Relaxed structures from a DFT study of these cases:
- an O vacancy with added H near the interface of amorphous HfO2 on amorphous InGa3Zn2O8
- an O vacancy near the interface of amorphous HfO2 on amorphous InGa3Zn2O8

They can include metastable forms and reference structures, such as a clean host or a free molecule. Learned potentials proposed many of the starting structures, and made any amorphous part.

A periodic cell (Ga30HHf40In10O159Zn20, charge +3), relaxed in HSE06:
260
Lattice="11 0 0 0 11 0 0 0 25.96" pbc="T T T"
Ga 0.923 4.797 0.25
O 0.699 1.303 0.374
Ga 1.886 9.298 0.576
O 4.593 5.7 0.717
O 4.362 10.975 0.66
O 0.71 7.91 0.754
O 3.558 8.44 0.903
Zn 4.815 1.874 1.036
O 10.321 5.787 0.963
In 9.767 2.441 1.097
O 7.73 9.951 1.32
Zn 7.322 0.847 1.719
O 1.9 5.485 1.711
O 7.263 5.865 1.694
Zn 7.156 7.958 1.8
In 9.813 9.849 1.847
O 1.051 10.322 1.916
Ga 1.439 1.295 2.125
Zn 5.791 4.588 2.136
Ga 4.561 9.783 2.113
O 3.196 2.024 2.201
O 6.27 2.625 2.154
Ga 0.562 6.756 2.284
O 9.145 7.806 2.309
O 0.63 3.041 2.363
O 9.366 0.876 2.465
In 3.508 6.792 2.459
O 8.917 3.706 2.555
Ga 8.953 5.58 2.553
Zn 2.718 3.844 2.736
O 5.279 8.09 2.86
O 5.799 0.071 3.008
O 1.745 7.867 3.151
O 4.294 4.977 3.395
O 3.362 10.166 3.458
O 10.635 5.78 3.56
Zn 4.056 1.001 3.737
Zn 7.589 2.85 3.661
Ga 1.521 9.677 3.716
Ga 0.245 4.07 3.881
O 1.19 0.773 4.038
O 10.315 9.689 3.991
O 8.203 6.104 4.271
In 10.104 0.84 4.493
In 9.079 8.002 4.462
Ga 6.778 10.701 4.498
O 1.97 4.294 4.573
Ga 5.478 7.944 4.713
O 7.131 8.936 4.682
O 8.036 1.051 4.922
O 3.492 6.983 4.901
O 10.303 2.991 5.025
O 6.605 3.625 5.087
Ga 3.498 5.146 5.176
O 3.699 1.937 5.322
Ga 7.213 5.258 5.521
O 1.634 9.407 5.583
O 5.901 6.503 5.721
O 5.921 0.299 6.01
In 1.888 1.255 6.009
Ga 2.802 8.149 6.116
Zn 5.058 2.965 6.157
O 9.724 7.988 6.427
O 4.611 8.784 6.354
O 10.802 0.387 6.542
Zn 0.014 9.399 6.664
Ga 7.474 1.232 6.76
Ga 10.455 3.478 6.787
O 4.096 4.607 6.862
Ga 4.763 10.474 7.131
O 10.545 5.246 7.217
O 1.039 2.671 7.301
O 7.901 5.304 7.258
O 3.041 0.064 7.436
Zn 5.684 7.307 7.418
O 9.067 2.403 7.518
O 6.304 2.419 7.586
Ga 9.112 6.691 7.56
O 2.076 7.597 7.718
O 8.297 10.869 7.795
Zn 0.932 6.051 8.148
Ga 9.913 0.748 8.181
O 7.366 7.758 8.292
In 7.666 3.71 8.648
O 0.401 9.947 8.677
O 5.74 10.515 8.683
Ga 4.222 4.774 8.785
Ga 7.411 9.546 8.848
Zn 1.88 2.707 8.937
O 4.566 6.735 8.926
Ga 2.213 10.428 8.948
O 10.187 7.071 9.126
Zn 5.42 1.633 9.199
O 3.805 3.005 9.211
O 2.358 5.617 9.526
Ga 2.845 7.521 9.452
O 6.035 4.697 9.77
O 3.437 9.29 9.765
O 1.956 0.882 10.007
O 9.924 1.186 10.018
O 9.098 4.318 10.026
Ga 10.681 8.796 9.961
O 7.124 2.155 10.096
O 8.887 9.428 10.113
In 6.272 6.75 10.257
Ga 9.517 6.008 10.517
O 1.206 3.318 10.645
O 1.294 7.926 10.599
O 6.351 8.935 10.573
Ga 4.856 10.073 10.79
O 4.769 0.895 10.861
Zn 0.491 0.456 11.126
Ga 8.364 1.248 11.072
O 8.131 6.927 11.221
In 3.216 2.15 11.304
Ga 1.811 5.037 11.257
In 10.341 3.233 11.543
Zn 6.825 3.498 11.543
O 10.9 5.461 11.601
Ga 7.928 8.86 11.624
O 3.386 4.176 11.772
O 10.946 9.657 11.803
O 5.106 6.699 12.021
O 7.849 10.916 12.234
O 8.482 2.702 12.31
Ga 1.013 8.172 12.475
O 4.729 9.824 12.639
O 10.741 1.262 12.71
Ga 4.624 5.107 12.689
O 1.995 6.401 12.784
O 2.496 1.137 12.989
O 5.817 3.778 13.143
Zn 5.576 8.186 13.225
Zn 9.875 10.545 13.181
O 0.686 3.719 13.288
O 10.501 7.539 13.437
O 7.5 8.492 13.36
Zn 3.231 10.428 13.64
Hf 0.146 5.621 13.712
O 2.041 8.737 13.965
Hf 7.008 0.396 14.138
Hf 1.1 1.956 14.174
O 9.233 5.315 14.315
Zn 8.71 7.346 14.328
O 3.963 5.208 14.455
Hf 3.019 7.025 14.692
O 8.771 10.526 14.757
O 5.252 1.554 14.854
O 4.868 7.786 14.995
Hf 4.938 3.567 15.165
O 0.442 0.246 15.294
O 7.877 1.823 15.255
O 10.313 2.634 15.325
O 1.337 5.906 15.301
Hf 8.506 3.782 15.356
O 6.076 10.223 15.386
O 2.501 2.725 15.478
O 3.013 10.532 15.595
O 6.627 4.497 15.802
Hf 9.618 0.847 16.061
O 7.959 7.468 16.206
H 0.019 3.538 16.274
Hf 1.296 9.617 16.316
Hf 4.635 0.334 16.445
Hf 6.185 8.492 16.478
O 2.615 7.667 16.649
O 10.908 7.933 16.685
O 0.47 4.02 17.03
O 4.466 3.476 17.106
O 8.829 4.397 17.178
Hf 1.006 6.283 17.258
Hf 2.36 3.056 17.412
O 10.183 10.311 17.416
O 4.791 9.558 17.636
O 6.107 1.021 17.714
Hf 7.091 5.569 17.656
O 5.496 6.995 17.659
Hf 9.173 8.386 17.783
O 3.523 1.385 17.923
O 9.481 1.794 17.871
O 7.463 9.5 17.913
O 2.42 4.987 18.145
O 1.979 9.999 18.05
O 1.067 1.791 18.548
Hf 3.706 7.947 18.501
O 8.327 6.753 18.721
Hf 5.375 2.627 18.843
Hf 10.269 3.547 18.788
O 6.361 4.373 18.928
O 10.864 5.677 18.858
O 1.725 7.444 19.047
Hf 10.285 0.413 19.179
Hf 6.674 10.912 19.377
Hf 2.768 0.33 19.492
O 10.213 8.345 19.526
O 7.085 1.928 19.893
O 3.904 6.411 19.862
O 8.914 4.383 19.989
O 4.773 0.862 20.067
Hf 1.834 5.581 20.072
O 3.471 9.36 20.063
O 8.608 10.678 20.092
O 0.822 3.835 20.277
O 0.859 10.76 20.31
O 9.982 2.028 20.425
Hf 9.528 6.332 20.415
O 4.393 3.431 20.453
Hf 0.932 8.714 20.613
O 6.319 9.702 21.009
O 2.481 1.629 21.115
Hf 7.773 3.211 21.288
O 0.45 6.714 21.305
O 8.227 7.591 21.336
Hf 4.707 5.277 21.397
Hf 0.637 2.217 21.559
O 6.688 4.872 21.786
O 2.655 5.465 21.888
Hf 4.485 8.99 21.912
Hf 8.29 9.53 21.858
O 10.424 9.373 21.987
Hf 4.326 1.964 22.057
O 5.397 7.136 22.091
O 2.38 8.354 22.11
O 9.145 5.437 22.307
O 6.319 2.141 22.507
O 4.28 10.91 22.524
Hf 7.337 6.585 22.912
O 8.772 2.746 22.97
O 4.317 3.923 22.974
O 0.531 3.421 23.124
O 0.544 0.88 23.232
Hf 1.707 6.729 23.182
O 7.397 8.6 23.507
O 8.822 10.677 23.512
Hf 10.807 10.106 23.823
Hf 9.709 4.345 23.914
O 3.242 1.663 24.028
O 0.402 8.147 24.003
O 4.372 8.883 24.026
Hf 7.166 2.145 24.422
O 3.216 6.335 24.425
O 0.388 5.735 24.537
O 5.911 5.895 24.455
O 6.15 0.238 24.645
O 8.661 6.354 24.603
Hf 3.99 10.818 24.582
Hf 1.341 2.166 24.679
Hf 4.221 4.439 24.887
O 1.979 10.224 24.959
O 8.106 3.837 25.108
Hf 7.595 9.928 25.162
O 5.482 2.939 25.416
Hf 10.259 7.304 25.44
Hf 4.761 7.415 25.372
O 10.744 3.454 25.537
O 2.396 3.789 25.508
O 9.706 9.357 25.563
Zn 7.313 5.432 25.809
O 8.269 1.204 25.877
O 6.436 8.314 25.932

A periodic cell (Ga30HHf40In10O159Zn20, charge +3), relaxed in HSE06:
260
Lattice="11 0 0 0 11 0 0 0 25.96" pbc="T T T"
Ga 0.93 4.775 0.255
O 0.707 1.295 0.394
Ga 1.901 9.278 0.58
O 4.614 5.683 0.708
O 4.392 10.968 0.661
O 0.701 7.909 0.764
O 3.58 8.423 0.891
Zn 4.835 1.866 1.035
O 10.333 5.77 0.968
In 9.774 2.432 1.095
O 7.736 9.937 1.296
Zn 7.334 0.831 1.7
O 1.918 5.486 1.705
O 7.29 5.855 1.667
Zn 7.173 7.948 1.773
In 9.829 9.842 1.825
O 1.072 10.311 1.919
Ga 1.462 1.298 2.128
Zn 5.808 4.593 2.119
Ga 4.586 9.784 2.11
O 3.221 2.027 2.214
O 6.279 2.633 2.156
Ga 0.583 6.755 2.286
O 9.16 7.81 2.294
O 0.658 3.05 2.362
In 3.531 6.798 2.434
O 9.377 0.863 2.455
Ga 8.973 5.57 2.541
O 8.935 3.696 2.566
Zn 2.751 3.853 2.738
O 5.304 8.095 2.853
O 5.822 0.08 3.012
O 1.774 7.861 3.154
O 4.32 5.011 3.399
O 3.388 10.164 3.459
O 10.653 5.782 3.561
Zn 4.073 1.004 3.747
Zn 7.583 2.858 3.66
Ga 1.546 9.672 3.71
Ga 0.284 4.08 3.876
O 1.212 0.772 4.035
O 10.329 9.694 3.986
O 8.216 6.122 4.249
In 9.079 8.023 4.439
In 10.125 0.849 4.474
Ga 6.8 10.722 4.504
O 2.008 4.314 4.574
Ga 5.481 7.963 4.711
O 7.142 8.955 4.695
O 8.059 1.081 4.913
O 3.518 7.029 4.934
O 10.366 2.995 5.031
O 6.616 3.65 5.099
Ga 3.521 5.189 5.18
O 3.723 1.9 5.362
Ga 7.23 5.289 5.506
O 1.66 9.442 5.591
O 5.923 6.53 5.729
O 5.96 0.328 6.023
In 1.905 1.198 6.023
Zn 5.06 2.989 6.172
Ga 2.831 8.194 6.155
O 9.771 7.987 6.398
O 4.636 8.839 6.364
O 10.804 0.4 6.531
Zn 0.025 9.428 6.654
Ga 7.506 1.274 6.751
Ga 10.55 3.458 6.787
O 4.108 4.641 6.87
O 10.72 5.232 7.217
O 8.011 5.343 7.212
Ga 4.795 10.527 7.151
O 1.085 2.614 7.35
Zn 5.688 7.37 7.406
O 3.059 0.051 7.481
O 9.119 2.443 7.507
Ga 9.345 6.588 7.466
O 6.347 2.465 7.588
O 2.123 7.659 7.775
O 8.324 10.92 7.792
Ga 9.947 0.784 8.195
Zn 1.033 6.065 8.263
O 7.266 7.837 8.375
In 7.723 3.752 8.599
O 0.422 10.015 8.687
O 5.752 10.62 8.716
Ga 4.259 4.829 8.798
Ga 7.405 9.623 8.842
O 4.587 6.777 8.932
Zn 1.993 2.716 8.951
Ga 2.249 10.443 9.01
O 10.223 7.093 9.096
Zn 5.458 1.7 9.238
O 3.888 3.059 9.222
Ga 2.903 7.573 9.51
O 2.44 5.658 9.613
O 6.121 4.777 9.756
Ga 10.686 8.844 9.942
O 3.475 9.348 9.916
O 2 0.912 10.046
O 9.959 1.298 10.024
O 9.13 4.389 9.987
O 7.193 2.223 10.105
O 8.9 9.475 10.069
In 6.319 6.86 10.221
Ga 9.522 6.082 10.517
O 1.298 7.977 10.571
O 6.332 9.028 10.641
O 1.329 3.366 10.674
O 4.801 1 10.937
Ga 4.903 10.191 10.897
Zn 0.516 0.478 11.143
Ga 8.428 1.378 11.142
O 8.165 7.029 11.249
In 3.187 2.163 11.415
Zn 6.83 3.666 11.39
Ga 1.928 5.052 11.363
In 10.407 3.321 11.462
O 10.914 5.515 11.561
Ga 7.952 8.966 11.603
O 3.55 4.171 11.843
O 10.931 9.692 11.798
O 5.153 6.731 12.015
O 7.882 10.977 12.163
O 8.507 2.934 12.358
Ga 1.037 8.205 12.439
O 10.664 1.326 12.632
Ga 4.78 5.138 12.774
O 1.968 6.378 12.778
O 4.953 10.097 12.841
O 2.346 1.135 13.041
O 0.694 3.79 13.236
O 6.126 3.905 13.182
Zn 5.522 8.224 13.212
Zn 9.861 10.597 13.206
O 7.438 8.67 13.349
O 10.537 7.632 13.471
Hf 0.043 5.664 13.68
Zn 3.191 10.502 13.742
O 2.235 8.724 13.765
Hf 6.8 0.109 14.009
O 9.06 5.402 13.987
Hf 0.906 2.05 14.206
Zn 8.654 7.419 14.243
O 3.933 5.176 14.438
Hf 8.085 3.689 14.518
Hf 2.973 7.002 14.696
O 8.681 10.517 14.712
O 4.953 1.438 14.852
O 7.56 1.734 14.993
O 9.953 2.628 14.959
O 4.843 7.733 14.955
Hf 4.695 3.437 15.223
O 1.237 5.912 15.273
O 0.247 0.377 15.353
O 2.427 2.774 15.44
O 5.971 10.15 15.483
O 6.45 4.363 15.687
O 2.774 10.455 15.732
Hf 9.318 1.022 15.968
O 7.903 7.465 16.124
Hf 0.958 9.742 16.439
Hf 4.489 0.227 16.487
O 8.717 4.385 16.519
Hf 6.114 8.414 16.498
H 9.689 4.318 16.55
O 2.627 7.508 16.689
O 10.882 7.925 16.712
O 4.334 3.42 17.134
O 0.366 4.004 17.084
Hf 0.978 6.188 17.259
O 9.947 10.299 17.293
Hf 2.201 3.054 17.392
Hf 7.099 5.46 17.422
O 5.479 6.843 17.609
O 4.635 9.418 17.632
O 5.999 0.93 17.71
Hf 9.096 8.345 17.763
O 3.369 1.307 17.918
O 9.477 1.79 17.855
O 7.335 9.377 17.964
O 2.415 4.958 18.167
O 1.405 10.152 18.263
Hf 3.705 7.756 18.481
O 0.98 1.829 18.624
O 8.378 6.597 18.574
O 6.467 4.219 18.694
Hf 5.346 2.583 18.815
Hf 10.414 3.445 18.874
O 10.882 5.62 18.92
O 1.719 7.397 19.048
Hf 10.356 0.332 19.07
Hf 6.666 10.872 19.383
O 10.191 8.35 19.48
Hf 2.716 0.328 19.573
O 7.058 1.871 19.875
O 8.924 4.309 19.936
O 3.897 6.32 19.9
O 3.336 9.331 20.009
O 8.62 10.625 20.031
O 4.733 0.829 20.069
Hf 1.808 5.54 20.109
O 9.967 1.928 20.417
O 0.832 3.774 20.373
Hf 9.507 6.274 20.37
O 4.484 3.424 20.461
O 0.813 10.861 20.535
Hf 0.94 8.719 20.553
O 6.291 9.677 20.997
O 2.505 1.669 21.117
Hf 7.788 3.158 21.238
O 0.443 6.72 21.29
O 8.183 7.546 21.255
Hf 4.702 5.246 21.458
Hf 0.603 2.049 21.575
O 6.703 4.843 21.731
Hf 8.303 9.489 21.803
O 2.634 5.424 21.922
Hf 4.445 8.966 21.889
O 10.398 9.285 21.981
Hf 4.347 1.94 22.056
O 5.388 7.122 22.086
O 2.372 8.337 22.098
O 9.158 5.412 22.276
O 6.331 2.106 22.496
O 4.245 10.881 22.507
O 8.775 2.713 22.938
Hf 7.353 6.558 22.877
O 4.32 3.884 22.994
O 0.509 3.325 23.131
Hf 1.703 6.719 23.177
O 0.557 0.814 23.284
O 7.43 8.558 23.471
O 8.813 10.65 23.473
Hf 10.778 10.052 23.798
Hf 9.733 4.299 23.877
O 3.255 1.639 24.038
O 0.419 8.124 24.024
O 4.388 8.862 23.998
Hf 7.182 2.123 24.402
O 5.918 5.867 24.428
O 3.22 6.315 24.422
O 0.396 5.705 24.53
O 6.16 0.213 24.626
O 8.675 6.336 24.575
Hf 3.997 10.796 24.578
Hf 1.351 2.142 24.688
Hf 4.226 4.414 24.902
O 2.017 10.2 24.975
O 8.122 3.817 25.075
Hf 7.599 9.895 25.127
Hf 4.773 7.394 25.34
O 5.501 2.921 25.415
Hf 10.262 7.269 25.437
O 10.749 3.441 25.541
O 2.406 3.766 25.524
O 9.698 9.328 25.541
Zn 7.332 5.413 25.779
O 8.282 1.195 25.867
O 6.452 8.286 25.903

A periodic cell (Ga30HHf40In10O159Zn20, charge +1), relaxed in HSE06:
260
Lattice="11 0 0 0 11 0 0 0 25.96" pbc="T T T"
O 6.281 8.42 0.005
Ga 0.886 4.854 0.165
O 0.666 1.345 0.385
Ga 1.808 9.374 0.56
O 4.518 5.759 0.733
O 4.293 10.996 0.656
O 10.295 5.847 0.919
O 0.494 8.104 0.854
O 3.441 8.472 0.902
Zn 4.78 1.892 1.003
In 9.777 2.45 1.108
O 7.738 9.969 1.289
Zn 7.318 0.853 1.703
O 1.835 5.514 1.656
O 7.186 5.858 1.705
Zn 7.08 7.974 1.774
In 9.799 9.8 1.831
O 1.051 10.38 1.953
Ga 1.415 1.293 2.146
O 6.232 2.626 2.142
Zn 5.708 4.585 2.08
Ga 4.498 9.782 2.091
O 3.162 2.031 2.191
Ga 0.516 6.772 2.259
O 0.598 3.026 2.392
In 3.468 6.77 2.446
O 9.011 7.773 2.353
O 9.357 0.862 2.468
O 8.914 3.738 2.546
Ga 8.893 5.626 2.542
Zn 2.623 3.848 2.704
O 5.211 8.082 2.857
O 5.777 0.053 2.969
O 1.726 7.853 3.138
O 4.225 4.922 3.373
O 10.594 5.794 3.535
O 3.346 10.17 3.479
Zn 7.561 2.881 3.619
Zn 4.051 1.011 3.711
Ga 1.515 9.657 3.729
Ga 0.151 4.068 3.881
O 10.277 9.638 3.975
O 1.159 0.751 4.083
O 8.189 6.046 4.311
In 10.067 0.784 4.5
In 9.023 7.965 4.494
Ga 6.728 10.648 4.465
O 1.884 4.282 4.562
Ga 5.417 7.883 4.712
O 7.069 8.884 4.685
O 7.999 0.966 4.934
O 3.456 6.91 4.888
O 10.234 2.955 5.021
O 6.606 3.563 5.1
Ga 3.443 5.068 5.157
O 3.67 1.969 5.275
Ga 7.196 5.2 5.551
O 1.585 9.301 5.582
O 5.871 6.437 5.708
O 5.837 0.231 5.968
In 1.884 1.267 6.006
Ga 2.736 8.033 6.127
Zn 5.047 2.922 6.155
O 4.547 8.697 6.351
O 9.686 7.91 6.457
O 10.763 0.324 6.557
Ga 7.394 1.123 6.748
Zn 10.981 9.322 6.676
Ga 10.412 3.399 6.787
O 4.05 4.54 6.84
Ga 4.707 10.389 7.112
O 1.02 2.645 7.301
O 10.484 5.145 7.269
O 7.884 5.206 7.29
O 2.992 0.016 7.379
Zn 5.608 7.216 7.412
O 9.037 2.339 7.55
O 6.26 2.324 7.579
Ga 9.059 6.631 7.616
O 2.014 7.434 7.706
O 8.235 10.774 7.771
Ga 9.846 0.653 8.168
Zn 0.886 5.901 8.215
O 7.333 7.66 8.23
O 5.705 10.428 8.643
In 7.638 3.607 8.657
O 0.377 9.785 8.655
Ga 4.174 4.668 8.767
Ga 7.379 9.429 8.837
O 4.495 6.649 8.903
Ga 2.157 10.336 8.877
Zn 1.756 2.629 9.003
Zn 5.382 1.564 9.216
O 3.731 2.896 9.199
O 10.148 6.884 9.2
Ga 2.79 7.401 9.454
O 5.975 4.623 9.607
O 2.315 5.478 9.571
O 3.404 9.182 9.591
O 1.924 0.769 9.961
O 9.868 0.995 9.991
Ga 10.67 8.673 9.989
O 7.122 2.053 10.07
O 8.882 9.279 10.066
In 6.23 6.642 10.217
O 8.813 4.144 10.446
O 6.344 8.839 10.501
Ga 9.494 5.86 10.649
O 1.286 7.83 10.627
O 1.07 3.161 10.717
Ga 4.793 9.924 10.681
O 4.763 0.751 10.854
Ga 8.288 0.992 10.984
Zn 0.463 0.4 11.104
O 8.076 6.829 11.164
In 3.199 2.015 11.281
Ga 1.768 4.834 11.317
Zn 7.12 3.5 11.513
Ga 7.903 8.76 11.623
O 10.918 5.336 11.665
O 3.402 4.035 11.782
O 10.943 9.558 11.833
O 5.03 6.628 11.927
In 10.233 3.148 11.978
O 7.86 10.663 12.178
O 4.443 9.435 12.412
O 8.231 2.138 12.515
Ga 1.006 8.051 12.521
Ga 4.643 5.023 12.619
O 10.774 1.223 12.695
O 2.02 6.318 12.846
O 2.53 0.983 12.938
O 6.102 3.981 13.007
Zn 9.831 10.523 13.127
Zn 5.609 8.091 13.166
O 0.964 3.628 13.322
O 7.522 8.263 13.336
O 10.489 7.333 13.419
H 9.495 4.318 13.591
Zn 3.272 10.284 13.576
Hf 0.246 5.465 13.847
Hf 7.198 0.881 14.073
O 1.974 8.64 14.072
Hf 1.226 1.822 14.229
O 4.286 5.218 14.472
Zn 8.853 7.459 14.471
Hf 3.118 6.939 14.703
O 8.731 10.717 14.693
O 5.418 1.898 14.806
O 4.883 7.907 14.963
Hf 5.711 3.911 15.097
O 0.445 0.054 15.231
O 6.093 10.515 15.242
O 10.515 2.448 15.265
O 1.638 5.67 15.329
O 8.015 2.134 15.395
O 3.116 10.613 15.486
O 2.448 2.547 15.616
O 7.316 4.959 15.611
O 10.099 5.69 15.569
Hf 9.138 3.92 15.899
Hf 9.688 0.827 16.069
O 7.994 7.803 16.155
Hf 1.444 9.514 16.175
Hf 4.668 0.616 16.286
Hf 6.18 8.747 16.377
O 2.617 7.687 16.578
O 10.927 8.022 16.69
O 0.098 3.972 17.142
O 5.389 3.954 17.086
Hf 0.694 6.152 17.06
Hf 1.963 3.066 17.41
O 10.107 10.338 17.469
O 5.492 7.195 17.582
O 4.815 9.786 17.573
O 6.077 1.171 17.664
O 8.505 4.265 17.738
Hf 6.855 5.594 17.784
Hf 9.119 8.455 17.777
O 3.588 1.805 17.905
O 9.508 1.833 17.865
O 7.438 9.626 17.921
O 2.159 10.011 17.916
O 2.277 4.983 18.008
Hf 3.642 8.111 18.394
O 1.073 1.62 18.523
O 8.242 6.802 18.7
Hf 5.362 2.8 18.82
Hf 10.107 3.615 18.944
O 10.78 5.741 18.907
O 1.673 7.557 19.039
Hf 10.235 0.422 19.183
Hf 6.588 0 19.292
Hf 2.773 0.413 19.346
O 6.162 4.728 19.433
O 10.13 8.399 19.566
O 3.855 6.473 19.673
O 7.02 2.091 19.835
Hf 1.814 5.671 19.937
O 4.741 0.923 19.993
O 3.467 9.441 20.034
O 8.508 10.801 20.103
O 0.88 3.831 20.203
O 0.867 10.737 20.207
O 8.934 4.492 20.315
O 9.999 2.048 20.432
O 4.256 3.43 20.427
Hf 9.467 6.478 20.459
Hf 0.917 8.747 20.57
O 6.248 9.779 20.937
O 2.449 1.566 21.093
Hf 4.758 5.338 21.169
Hf 7.605 3.307 21.325
O 0.415 6.749 21.297
O 8.107 7.689 21.345
Hf 0.657 2.267 21.52
O 2.692 5.588 21.751
Hf 8.187 9.634 21.816
Hf 4.457 9.054 21.857
Hf 4.265 2.01 22.013
O 6.641 4.938 21.995
O 5.33 7.19 22.004
O 10.34 9.439 21.965
O 2.342 8.423 22.081
O 6.26 2.161 22.525
O 9.129 5.717 22.515
O 4.297 10.966 22.527
O 8.732 2.798 22.916
O 4.264 3.972 22.897
Hf 7.251 6.706 22.971
O 0.528 3.467 23.092
Hf 1.681 6.775 23.085
O 0.487 0.936 23.216
O 7.181 8.755 23.453
O 8.739 10.745 23.494
Hf 9.716 4.337 23.832
Hf 10.737 10.155 23.775
O 3.203 1.706 24.008
O 0.416 8.214 23.992
O 4.277 8.921 24.008
Hf 7.125 2.231 24.433
O 3.128 6.359 24.41
O 0.328 5.788 24.484
O 5.807 5.982 24.474
Hf 3.961 10.856 24.559
O 6.117 0.324 24.709
Hf 1.311 2.176 24.673
Hf 4.171 4.494 24.779
O 8.45 6.739 24.763
O 8.057 3.992 24.992
O 1.932 10.315 24.959
Hf 7.535 9.948 25.13
O 5.445 3.021 25.413
Hf 10.224 7.358 25.386
Hf 4.643 7.468 25.372
O 10.702 3.49 25.513
O 2.353 3.828 25.454
O 9.651 9.431 25.499
Zn 7.26 5.529 25.8
O 8.247 1.353 25.898
